Relaxed structures from a DFT study of one Rh atom on free-standing pristine graphene, at 2% biaxial tension

They can include metastable forms and reference structures, such as a clean host or a free molecule. Learned potentials proposed many of the starting structures, and made any amorphous part.

A slab (C72Rh, net moment 3 μB), relaxed in r2SCAN+rVV10:
73
Lattice="15.0231 0 0 -7.5115 13.0104 0 0 0 14" pbc="T T F"
C 1.282 0.704 6.145
C 3.776 0.711 6.136
C 6.276 0.713 6.133
C 8.776 0.712 6.13
C 11.269 0.702 6.121
C 13.782 0.692 6.114
C 0.021 1.432 6.136
C 2.524 1.434 6.139
C 5.025 1.436 6.133
C 7.525 1.436 6.132
C 10.025 1.433 6.131
C 12.521 1.422 6.115
C 0.03 2.895 6.116
C 2.526 2.884 6.131
C 5.026 2.881 6.133
C 7.526 2.882 6.133
C 10.027 2.884 6.139
C 12.529 2.885 6.136
C -1.232 3.625 6.114
C 1.283 3.615 6.121
C 3.774 3.605 6.13
C 6.275 3.605 6.133
C 8.775 3.606 6.136
C 11.269 3.613 6.145
C -1.235 5.068 6.118
C 1.273 5.058 6.117
C 3.774 5.052 6.126
C 6.275 5.05 6.131
C 8.777 5.051 6.135
C 11.279 5.053 6.138
C -2.489 5.78 6.129
C 0.02 5.782 6.116
C 2.523 5.777 6.122
C 5.023 5.773 6.128
C 7.525 5.774 6.133
C 10.028 5.776 6.135
C -2.489 7.221 6.128
C 0.018 7.223 6.121
C 2.521 7.221 6.122
C 5.024 7.218 6.126
C 7.527 7.218 6.131
C 10.03 7.219 6.132
C -3.741 7.943 6.131
C -1.235 7.944 6.125
C 1.269 7.944 6.122
C 3.772 7.941 6.123
C 6.275 7.94 6.127
C 8.778 7.941 6.132
C -3.739 9.386 6.132
C -1.235 9.387 6.127
C 1.267 9.387 6.123
C 3.77 9.384 6.122
C 6.275 9.383 6.125
C 8.781 9.385 6.131
C -4.991 10.108 6.132
C -2.487 10.11 6.131
C 0.015 10.11 6.126
C 2.518 10.106 6.122
C 5.021 10.104 6.121
C 7.528 10.106 6.129
C 5.019 11.545 6.117
C 7.528 11.547 6.129
C -4.989 11.552 6.135
C -2.486 11.554 6.133
C 0.016 11.554 6.128
C 2.517 11.551 6.122
C -6.24 12.275 6.138
C -3.738 12.277 6.135
C -1.236 12.277 6.132
C 1.266 12.276 6.126
C 3.766 12.269 6.117
C 6.274 12.259 6.119
Rh -1.232 2.162 7.886

A slab (C72Rh, net moment 3 μB), relaxed in r2SCAN+rVV10:
73
Lattice="15.0231 0 0 -7.5115 13.0104 0 0 0 14" pbc="T T F"
C 7.508 10.114 5.87
Rh 7.51 11.872 6.543
C 7.51 9.896 7.281
C -6.088 12.391 7.707
C 6.085 12.389 7.705
C 6.203 9.366 7.797
C 8.817 9.368 7.798
C 1.298 0.779 7.899
C 13.724 0.78 7.897
C -0.002 1.479 7.904
C -4.999 10.117 7.888
C 4.995 10.116 7.888
C -4.957 11.6 7.906
C 4.956 11.598 7.906
C 2.535 1.496 8.035
C 12.486 1.495 8.033
C -0.001 2.91 8.004
C 7.511 7.235 7.98
C 6.234 7.949 7.965
C 8.785 7.949 7.965
C -3.747 9.408 8.026
C 3.745 9.407 8.026
C 3.777 0.756 8.077
C 6.265 0.751 8.127
C 8.757 0.751 8.128
C 11.244 0.755 8.077
C 5.022 1.477 8.114
C 7.51 1.476 8.13
C 9.999 1.476 8.114
C 2.515 2.931 8.071
C 5.014 2.921 8.114
C 7.511 2.917 8.12
C 10.007 2.921 8.114
C 12.507 2.931 8.069
C -1.259 3.638 8.05
C 1.256 3.638 8.051
C 3.763 3.646 8.103
C 6.26 3.642 8.113
C 8.761 3.642 8.113
C 11.258 3.646 8.102
C -1.253 5.08 8.08
C 1.251 5.079 8.081
C 3.754 5.082 8.102
C 6.255 5.083 8.091
C 8.766 5.083 8.091
C 11.267 5.082 8.101
C -2.502 5.801 8.094
C -0.002 5.803 8.084
C 2.499 5.801 8.095
C 5.003 5.798 8.092
C 7.51 5.809 8.061
C 10.017 5.798 8.091
C -2.496 7.245 8.089
C -0.001 7.243 8.096
C 2.493 7.244 8.089
C 4.991 7.237 8.057
C 10.029 7.237 8.057
C -3.748 7.966 8.058
C -1.252 7.967 8.096
C 1.248 7.966 8.097
C 3.744 7.965 8.059
C -1.252 9.416 8.104
C 1.25 9.415 8.105
C -2.497 10.136 8.084
C -0.002 10.141 8.116
C 2.493 10.136 8.085
C -2.484 11.588 8.102
C -0.001 11.585 8.124
C 2.482 11.588 8.104
C -3.721 12.319 8.067
C -1.246 12.312 8.123
C 1.243 12.311 8.124
C 3.718 12.318 8.069

A slab (C72Rh, net moment 3 μB), relaxed in r2SCAN+rVV10:
73
Lattice="15.0231 0 0 -7.5115 13.0104 0 0 0 14" pbc="T T F"
C 1.281 0.74 6.113
C 3.775 0.728 6.128
C 6.274 0.725 6.13
C 8.774 0.726 6.132
C 11.275 0.727 6.137
C 13.777 0.728 6.137
C 5.023 1.449 6.127
C 7.524 1.449 6.131
C 10.024 1.45 6.135
C 0.018 1.467 6.118
C 2.532 1.459 6.117
C 12.517 1.457 6.146
C 0.014 2.912 6.123
C 2.522 2.903 6.116
C 5.022 2.896 6.124
C 7.524 2.894 6.13
C 10.026 2.895 6.136
C 12.528 2.897 6.141
C -1.24 3.623 6.133
C 1.269 3.626 6.118
C 3.771 3.621 6.121
C 6.272 3.618 6.127
C 8.774 3.618 6.133
C 11.277 3.619 6.137
C -1.24 5.066 6.131
C 1.267 5.067 6.122
C 3.77 5.065 6.122
C 6.272 5.062 6.126
C 8.775 5.062 6.132
C 11.279 5.064 6.134
C -2.493 5.787 6.133
C 0.013 5.788 6.127
C 2.518 5.788 6.122
C 5.021 5.785 6.123
C 7.523 5.784 6.128
C 10.027 5.785 6.133
C -2.491 7.231 6.133
C 0.013 7.231 6.128
C 2.516 7.231 6.124
C 5.019 7.228 6.122
C 7.523 7.228 6.127
C 10.029 7.229 6.133
C 6.27 7.949 6.122
C -3.742 7.952 6.134
C -1.239 7.954 6.132
C 1.264 7.954 6.126
C 3.767 7.951 6.122
C 8.777 7.95 6.131
C -3.74 9.396 6.137
C -1.237 9.398 6.133
C 1.265 9.398 6.127
C 3.766 9.395 6.121
C 6.268 9.39 6.118
C 8.776 9.392 6.133
C -4.991 10.119 6.141
C -2.489 10.121 6.136
C 0.013 10.121 6.13
C 2.514 10.12 6.125
C 5.014 10.113 6.116
C 7.522 10.104 6.123
C 7.519 11.549 6.118
C -4.981 11.559 6.146
C -2.487 11.566 6.135
C 0.013 11.567 6.131
C 2.513 11.567 6.128
C 5.005 11.557 6.117
C -6.241 12.288 6.137
C -3.738 12.289 6.137
C -1.238 12.29 6.132
C 1.262 12.291 6.13
C 3.761 12.288 6.128
C 6.256 12.276 6.113
Rh 0.009 -0.001 7.887

A slab (C72Rh, net moment 3 μB), relaxed in r2SCAN+rVV10:
73
Lattice="15.0231 0 0 -7.5115 13.0104 0 0 0 14" pbc="T T F"
C 6.275 0.749 6.13
C 8.777 0.75 6.135
C 1.273 0.757 6.116
C 3.774 0.751 6.124
C 11.279 0.752 6.139
C 13.789 0.767 6.121
C 0.02 1.481 6.117
C 2.522 1.476 6.12
C 5.024 1.472 6.127
C 7.525 1.473 6.132
C 10.028 1.474 6.135
C 12.534 1.479 6.131
C 0.018 2.922 6.121
C 2.521 2.92 6.121
C 5.024 2.917 6.126
C 7.527 2.917 6.131
C 10.03 2.918 6.133
C 12.534 2.92 6.13
C -1.235 3.643 6.126
C 1.269 3.643 6.122
C 3.772 3.64 6.123
C 6.275 3.639 6.128
C 8.778 3.64 6.132
C 11.282 3.642 6.132
C -1.235 5.086 6.128
C 1.267 5.086 6.123
C 3.77 5.083 6.122
C 6.275 5.082 6.126
C 8.781 5.084 6.132
C 11.284 5.085 6.132
C -2.487 5.808 6.131
C 0.015 5.809 6.126
C 2.518 5.805 6.122
C 5.021 5.803 6.121
C 7.528 5.805 6.13
C 10.032 5.807 6.133
C 2.517 7.25 6.121
C 5.019 7.245 6.117
C 7.528 7.247 6.131
C -2.486 7.253 6.132
C 0.016 7.253 6.127
C 10.035 7.251 6.135
C -3.738 7.976 6.135
C -1.236 7.976 6.13
C 1.266 7.975 6.125
C 3.766 7.968 6.116
C 6.274 7.958 6.121
C 8.783 7.974 6.139
C -3.736 9.421 6.135
C -1.236 9.422 6.131
C 1.265 9.421 6.128
C 3.757 9.412 6.118
C 6.271 9.403 6.116
C 8.794 9.414 6.145
C -4.987 10.143 6.138
C -2.486 10.145 6.132
C 0.014 10.145 6.131
C 2.513 10.142 6.129
C 5.009 10.131 6.114
C 7.533 10.142 6.136
C -4.985 11.594 6.129
C -2.486 11.59 6.13
C 0.014 11.591 6.132
C 2.515 11.593 6.137
C 5.017 11.594 6.136
C 7.542 11.604 6.115
C -6.229 12.324 6.119
C -3.737 12.314 6.128
C -1.237 12.314 6.131
C 1.264 12.315 6.134
C 3.757 12.322 6.145
C 6.28 12.333 6.116
Rh 6.276 10.863 7.886

A slab (C72Rh, net moment 3 μB), relaxed in r2SCAN+rVV10:
73
Lattice="15.0231 0 0 -7.5115 13.0104 0 0 0 14" pbc="T T F"
C 7.389 10.61 6.016
Rh 7.539 12.37 6.11
C 7.488 9.829 7.146
C -6.094 12.44 7.422
C 6.12 12.425 7.435
C 6.217 9.29 7.581
C 8.779 9.33 7.578
C -5.015 10.115 7.627
C 5.011 10.096 7.627
C -4.982 11.589 7.644
C 4.998 11.583 7.635
C 1.309 0.805 7.723
C 13.725 0.796 7.714
C 0.004 1.501 7.75
C 6.237 7.898 7.833
C 8.771 7.918 7.821
C -3.767 9.409 7.797
C 3.76 9.4 7.804
C 3.75 12.302 7.845
C 3.774 0.748 7.907
C 11.258 0.743 7.89
C 2.543 1.508 7.89
C 10.009 1.459 7.945
C 12.487 1.502 7.87
C 0.001 2.926 7.865
C 2.519 2.936 7.941
C 12.507 2.933 7.924
C -1.258 3.647 7.909
C 1.258 3.647 7.918
C -1.255 5.084 7.931
C 1.251 5.084 7.94
C -2.508 5.801 7.938
C -0.002 5.806 7.929
C 7.512 5.773 7.945
C -2.507 7.246 7.912
C -0.003 7.247 7.922
C 2.499 7.241 7.925
C 4.99 7.207 7.923
C 7.511 7.197 7.863
C 10.021 7.22 7.903
C -3.759 7.959 7.869
C -1.255 7.968 7.909
C 1.25 7.965 7.915
C 3.752 7.952 7.885
C -1.256 9.412 7.904
C 1.254 9.41 7.906
C -2.508 10.133 7.868
C 0 10.134 7.918
C 2.505 10.129 7.869
C -2.495 11.579 7.897
C 0.003 11.576 7.929
C 2.503 11.575 7.89
C -3.739 12.307 7.858
C -1.246 12.301 7.934
C 1.254 12.299 7.929
C 6.267 0.734 7.958
C 8.764 0.734 7.951
C 5.02 1.461 7.959
C 7.515 1.456 7.968
C 5.014 2.904 7.979
C 7.514 2.896 7.979
C 10.013 2.903 7.965
C 3.766 3.638 7.974
C 6.263 3.619 7.984
C 8.763 3.619 7.976
C 11.259 3.639 7.957
C 3.754 5.072 7.972
C 6.257 5.056 7.974
C 8.766 5.057 7.965
C 11.266 5.076 7.955
C 2.503 5.799 7.953
C 5.002 5.775 7.97
C 10.015 5.784 7.953
